Relaxed structures: amorphous Si62B27Li11 oxide

A learned potential made each cell by melting and quenching, and DFT then relaxed it at 0 K.

A cell of the glass, with its volume free (B10Li4O63Si23), relaxed in r2SCAN+rVV10:
100
Lattice="11.1689 0 0 0 11.1689 0 0 0 11.1689" pbc="T T T"
O 3.206 5.13 0.011
Li 2.317 0.697 0.163
B 10.53 0.825 0.28
O 6.664 0.497 0.363
O 5.581 4.942 0.351
O 10.355 4.214 0.602
O 7.86 7.033 0.752
O 10.708 1.759 1.26
Si 3.064 5.673 1.524
O 3.395 7.267 1.515
O 2.873 1.379 1.728
Si 10.07 3.156 1.802
O 5.585 7.942 1.833
Si 5.698 4.616 1.932
O 8.454 3.116 1.976
Si 6.999 7.204 2.1
B 4.26 8.102 2.148
O 1.633 5.583 2.244
O 6.117 3.103 2.341
O 4.126 4.725 2.401
B 7.375 2.546 2.562
O 6.709 5.685 2.609
B 2.067 1.194 2.767
Li 3.751 2.713 2.761
O 1.13 0.154 2.884
O 3.811 9.075 3.024
O 6.081 10.39 3.051
O 10.749 3.619 3.19
O 7.765 8.168 3.172
O 7.473 1.478 3.387
Si 1.641 6.303 3.712
O 0.887 7.712 3.747
O 2.19 2.103 3.834
Si 7.077 9.414 3.95
O 10.008 0.962 4.047
Si 4.803 9.941 3.986
O 3.169 6.554 4.133
Si 0.203 0.057 4.207
Si 8.463 0.797 4.466
O 10.79 9.765 4.503
Si 11.145 4.032 4.716
O 0.991 5.283 4.742
O 8.138 10.385 4.66
O 5.194 5.874 4.919
O 5.798 8.956 4.919
O 4.128 11.077 4.902
Si 0.095 8.33 5.017
B 1.77 1.909 5.222
B 3.99 6.425 5.211
O 10.019 7.355 5.305
O 1.079 0.608 5.449
O 6.689 3.767 5.423
O 7.753 6.197 5.441
O 9.828 4.617 5.478
O 0.691 2.89 5.59
Si 6.436 5.336 5.785
O 8.2 1.576 5.856
Si 9.28 6.079 5.942
O 2.957 2 6.072
Si 4.135 0.924 6.202
O 0.986 8.52 6.35
O 5.607 1.605 6.41
Si 6.971 2.495 6.396
O 3.526 6.845 6.418
Li 10.985 1.635 6.774
O 6.078 5.485 7.32
B 3.886 7.58 7.522
O 3.937 0.023 7.56
O 9.347 6.215 7.55
O 7.515 3.034 7.807
Si 1.276 8.348 7.938
O 5.169 7.708 7.957
O 2.88 8.25 8.18
O 10.967 0.923 8.373
O 0.546 6.995 8.444
Li 6.212 9.194 8.456
Si 6.069 6.329 8.724
B 3.589 0.347 8.84
O 0.706 9.577 8.816
Si 10.288 6.381 8.859
Si 0.709 11.161 9.204
O 7.159 0.086 9.261
O 2.333 0.377 9.33
Si 7.448 3.622 9.318
O 7.177 5.193 9.424
O 6.971 7.617 9.401
O 4.698 5.85 9.52
O 10.501 4.951 9.551
O 4.553 0.644 9.79
O 9.56 7.379 9.912
O 6.276 2.654 9.967
Si 6.064 1.069 10.101
O 8.829 3.357 10.143
B 9.879 4.178 10.487
Si 8.135 7.782 10.522
B 4.506 5.277 10.708
Si 7.914 10.919 10.734
O 0.44 0.214 10.857
O 8.112 9.355 10.913
O 9.267 0.494 11.065

A cell of the glass, with its volume free (B10Li4O63Si23), relaxed in r2SCAN+rVV10:
100
Lattice="11.0827 0 0 0 11.0827 0 0 0 11.0827" pbc="T T T"
Li 8.948 3.519 0.142
O 3.621 5.791 0.12
O 6.489 7.243 0.13
O 6.174 1.116 0.18
Si 0.799 4.787 0.179
Si 10.444 7.374 0.302
O 10.79 3.573 0.43
O 10.982 8.899 0.406
O 8.553 11.035 0.358
Si 7.05 5.887 0.789
Si 1.389 9.423 0.786
O 4.59 8.812 0.921
B 6.516 1.945 1.217
O 5.812 4.923 1.164
O 7.889 2.202 1.394
Si 4.291 5.348 1.526
O 2.145 8.206 1.529
O 1.413 10.761 1.687
Si 8.522 0.711 1.801
B 0.292 3.458 1.843
O 1.12 4.705 1.798
O 10.087 6.996 1.881
O 1.058 2.279 2.068
O 5.703 2.357 2.194
O 3.667 4 2.17
Si 3.663 8.208 2.155
O 7.702 6.139 2.262
O 3.417 1.294 2.534
O 4.132 6.654 2.457
Si 1.798 0.965 2.565
O 9.828 1.052 2.673
O 7.461 11.017 2.74
Si 4.259 2.657 2.823
O 10.309 3.658 2.844
Si 8.809 7.11 2.894
Li 11.016 5.544 3.064
O 8.188 8.562 3.088
Li 4.813 10.558 3.429
O 3.731 9.089 3.451
Si 9.889 2.342 3.697
Si 7.544 9.84 3.897
O 1.546 0.645 4.145
O 9.472 6.539 4.288
O 4.387 2.897 4.425
O 8.502 2.516 4.484
O 6.123 9.671 4.529
O 10.955 2.148 4.885
O 8.71 10.279 4.937
Li 4.639 8.659 5.018
B 1.013 1.447 5.106
O 4.537 5.333 5.539
O 6.619 3.709 5.615
Si 5.018 3.762 5.638
Si 9.401 6.951 5.89
B 9.506 9.812 5.923
Si 7.977 2.915 5.958
O 9.842 8.49 6.077
O 1.591 1.604 6.323
O 7.865 6.748 6.366
B 4.944 6.195 6.513
O 10.414 5.983 6.701
O 4.286 7.409 6.74
O 10.003 10.783 6.742
O 8.97 3.862 6.802
O 7.722 1.586 6.878
O 4.514 3.186 7.058
O 5.941 5.87 7.379
B 7.242 6.31 7.527
O 0.398 3.709 7.626
Si 10.148 4.645 7.614
Si 0.979 2.209 7.719
B 10.754 10.969 7.848
B 7.344 1.601 8.188
O 2.337 8.351 8.235
O 2.79 10.883 8.245
O 10.92 1.194 8.263
Si 3.684 7.484 8.293
O 0.297 9.941 8.49
B 3.175 1.053 8.593
Si 5.03 2.815 8.552
O 3.267 5.951 8.607
O 2.294 2.105 8.672
O 6.642 2.703 8.664
O 7.776 6.309 8.733
O 4.495 1.299 8.826
Si 1.85 9.741 8.884
O 7.645 0.568 9.028
O 9.747 5.017 9.133
O 4.72 8.066 9.385
O 4.473 3.858 9.636
B 8.739 5.942 9.718
Si 3.305 4.945 9.863
O 1.873 4.273 10.172
O 9.259 7.169 10.341
O 6.456 9.727 10.371
Si 7.196 0.05 10.501
O 2.109 9.786 10.468
Si 5.536 8.45 10.746
O 8.075 5.153 10.855
O 0.519 6.336 10.929
